Relaxed crystal structures

SnTaS3 (Pnma), relaxed in r2SCAN:
{"group": "Pnma", "cell": {"a": 8.923, "b": 3.517, "c": 14.359}, "sites": [["Ta", "4c", 0.1343, 0.25, 0.0471], ["Sn", "4c", 0.4528, 0.75, 0.167], ["S", "4c", -0.0335, 0.75, 0.1117], ["S", "4c", 0.3166, 0.75, 0.9999], ["S", "4c", 0.2528, 0.25, 0.2057]]}

SrTaS3 (Pnma), relaxed in r2SCAN:
{"group": "Pnma", "cell": {"a": 8.369, "b": 3.661, "c": 13.865}, "sites": [["Ta", "4c", 0.1543, 0.25, 0.0549], ["Sr", "4c", 0.5672, 0.75, 0.1724], ["S", "4c", 0.9694, 0.75, 0.1085], ["S", "4c", 0.3317, 0.75, 0.9941], ["S", "4c", 0.2844, 0.25, 0.2095]]}

PbTaS3 (Pnma), relaxed in r2SCAN:
{"group": "Pnma", "cell": {"a": 8.636, "b": 3.56, "c": 14.392}, "sites": [["Ta", "4c", 0.141, 0.25, 0.0478], ["Pb", "4c", 0.4957, 0.75, 0.1699], ["S", "4c", 0.9677, 0.75, 0.1103], ["S", "4c", 0.325, 0.75, 0.9983], ["S", "4c", 0.2625, 0.25, 0.2034]]}

Sc3TiTa (Pnma), relaxed in r2SCAN:
{"group": "Pnma", "cell": {"a": 5.313, "b": 4.928, "c": 16.503}, "sites": [["Ta", "4c", 0.3474, 0.25, -0.0008], ["Sc", "4c", 0.3005, 0.25, 0.1945], ["Ti", "4c", 0.3113, 0.25, 0.4141], ["Sc", "4c", 0.3403, 0.25, 0.5896], ["Sc", "4c", 0.3122, 0.25, 0.8089]]}

KTaTe3 (Pnma), relaxed in r2SCAN:
{"group": "Pnma", "cell": {"a": 10.315, "b": 3.943, "c": 16.318}, "sites": [["Ta", "4c", 0.1685, 0.25, 0.0673], ["K", "4c", 0.5321, 0.75, 0.1714], ["Te", "4c", 0.9764, 0.75, 0.0942], ["Te", "4c", 0.3209, 0.75, 0.9934], ["Te", "4c", 0.2563, 0.25, 0.2169]]}

TiTaCS2 (Pnma), relaxed in r2SCAN:
{"group": "Pnma", "cell": {"a": 5.615, "b": 3.248, "c": 17.8}, "sites": [["Ti", "4c", 0.582, 0.25, 0.0671], ["Ta", "4c", 0.9144, 0.25, 0.9318], ["C", "4c", 0.2511, 0.25, 0.0003], ["S", "4c", 0.9124, 0.25, 0.156], ["S", "4c", 0.5783, 0.25, 0.8456]]}

TaVCS2 (Pnma), relaxed in r2SCAN:
{"group": "Pnma", "cell": {"a": 5.516, "b": 3.185, "c": 17.701}, "sites": [["V", "4c", 0.5788, 0.25, 0.0607], ["Ta", "4c", 0.9122, 0.25, 0.9323], ["C", "4c", 0.2558, 0.25, -0.0002], ["S", "4c", 0.9041, 0.25, 0.1557], ["S", "4c", 0.5678, 0.25, 0.8484]]}

CaTaS3 (Pnma), relaxed in r2SCAN:
{"group": "Pnma", "cell": {"a": 8.24, "b": 3.584, "c": 13.46}, "sites": [["Ta", "4c", 0.1578, 0.25, 0.0517], ["Ca", "4c", 0.5648, 0.75, 0.1753], ["S", "4c", 0.9731, 0.75, 0.1127], ["S", "4c", 0.3391, 0.75, 0.9872], ["S", "4c", 0.2911, 0.25, 0.2115]]}

SrTaS3 (Pnma), relaxed in PBEsol:
{"group": "Pnma", "cell": {"a": 8.208, "b": 3.584, "c": 13.722}, "sites": [["Ta", "4c", 0.1485, 0.25, 0.0539], ["Sr", "4c", 0.5665, 0.75, 0.172], ["S", "4c", 0.9618, 0.75, 0.1124], ["S", "4c", 0.3352, 0.75, 0.9958], ["S", "4c", 0.2821, 0.25, 0.2103]]}

GeTaS3 (Pnma), relaxed in r2SCAN:
{"group": "Pnma", "cell": {"a": 8.988, "b": 3.431, "c": 14.289}, "sites": [["Ta", "4c", 0.1311, 0.25, 0.0472], ["Ge", "4c", 0.4212, 0.75, 0.162], ["S", "4c", 0.9625, 0.75, 0.1131], ["S", "4c", 0.3172, 0.75, 0.0029], ["S", "4c", 0.2534, 0.25, 0.2074]]}
